Relaxed crystal structures

HfVMo (Imma), relaxed in PBE:
{"group": "Imma", "cell": {"a": 5.233, "b": 5.311, "c": 7.41}, "sites": [["Hf", "4e", 0, 0.25, 0.8748], ["V", "4b", 0, 0, 0.5], ["Mo", "4c", 0.25, 0.25, 0.25]]}

HfMo (Pm-3m), relaxed in PBE:
{"group": "Pm-3m", "cell": {"a": 3.325}, "sites": [["Hf", "1a", 0, 0, 0], ["Mo", "1b", 0.5, 0.5, 0.5]]}

HfMo (P4/nmm), relaxed in PBE:
{"group": "P4/nmm", "origin": 2, "cell": {"a": 3.22, "c": 7.221}, "sites": [["Mo", "2c", 0.25, 0.25, 0.099], ["Hf", "2c", 0.25, 0.25, 0.6481]]}

HfTi2Mo2 (R-3m), relaxed in PBE:
{"group": "R-3m", "cell": {"a": 4.594, "c": 14.265}, "sites": [["Hf", "3a", 0, 0, 0], ["Ti", "6c", 0, 0, 0.2118], ["Mo", "6c", 0, 0, 0.4111]]}

HfTi2Mo2 (I4/mmm), relaxed in PBE:
{"group": "I4/mmm", "cell": {"a": 3.289, "c": 16.029}, "sites": [["Hf", "2a", 0, 0, 0], ["Ti", "4e", 0, 0, 0.1929], ["Mo", "4e", 0, 0, 0.3897]]}

HfTiMo (Imma), relaxed in PBE:
{"group": "Imma", "cell": {"a": 5.201, "b": 5.626, "c": 7.492}, "sites": [["Hf", "4e", 0, 0.25, 0.8762], ["Ti", "4b", 0, 0, 0.5], ["Mo", "4c", 0.25, 0.25, 0.25]]}

Hf2Ti2Nb2Mo3 (I4/mmm), relaxed in PBE:
{"group": "I4/mmm", "cell": {"a": 3.28, "c": 29.925}, "sites": [["Mo", "2a", 0, 0, 0], ["Hf", "4e", 0, 0, 0.4461], ["Ti", "4e", 0, 0, 0.1211], ["Mo", "4e", 0, 0, 0.3315], ["Nb", "4e", 0, 0, 0.2209]]}

HfTiMo (P4122), relaxed in PBE:
{"group": "P4_122", "cell": {"a": 5.427, "c": 7.497}, "sites": [["Mo", "4a", 0, 0.2374, 0], ["Ti", "4b", 0.5, 0.2297, 0], ["Hf", "4c", 0.2526, 0.2526, 0.375]]}

HfNbMo (P4122), relaxed in PBE:
{"group": "P4_122", "cell": {"a": 5.437, "c": 7.702}, "sites": [["Mo", "4a", 0, 0.2436, 0], ["Nb", "4b", 0.5, 0.2434, 0], ["Hf", "4c", 0.2491, 0.2491, 0.375]]}

HfTiMo (Cmcm), relaxed in PBE:
{"group": "Cmcm", "cell": {"a": 5.646, "b": 9.083, "c": 8.534}, "sites": [["Hf", "8f", 0, 0.3313, 0.0628], ["Mo", "4a", 0, 0, 0], ["Mo", "4c", 0, 0.8343, 0.25], ["Ti", "8g", 0.2569, 0.0893, 0.25]]}

HfTi3Mo2 (Imm2), relaxed in PBE:
{"group": "Imm2", "cell": {"a": 5.144, "b": 5.571, "c": 7.408}, "sites": [["Hf", "2a", 0, 0, 0.876], ["Ti", "2b", 0, 0.5, 0.1256], ["Ti", "4d", 0, 0.2501, 0.5015], ["Mo", "4c", 0.2504, 0, 0.252]]}

Hf2TiVMo2 (P2221), relaxed in PBE:
{"group": "P222_1", "cell": {"a": 5.407, "b": 5.245, "c": 7.501}, "sites": [["Mo", "2a", 0.2438, 0, 0], ["Mo", "2c", 0, 0.2531, 0.25], ["V", "2b", 0.236, 0.5, 0], ["Ti", "2d", 0.5, 0.2507, 0.25], ["Hf", "4e", 0.2508, 0.2519, 0.6266]]}
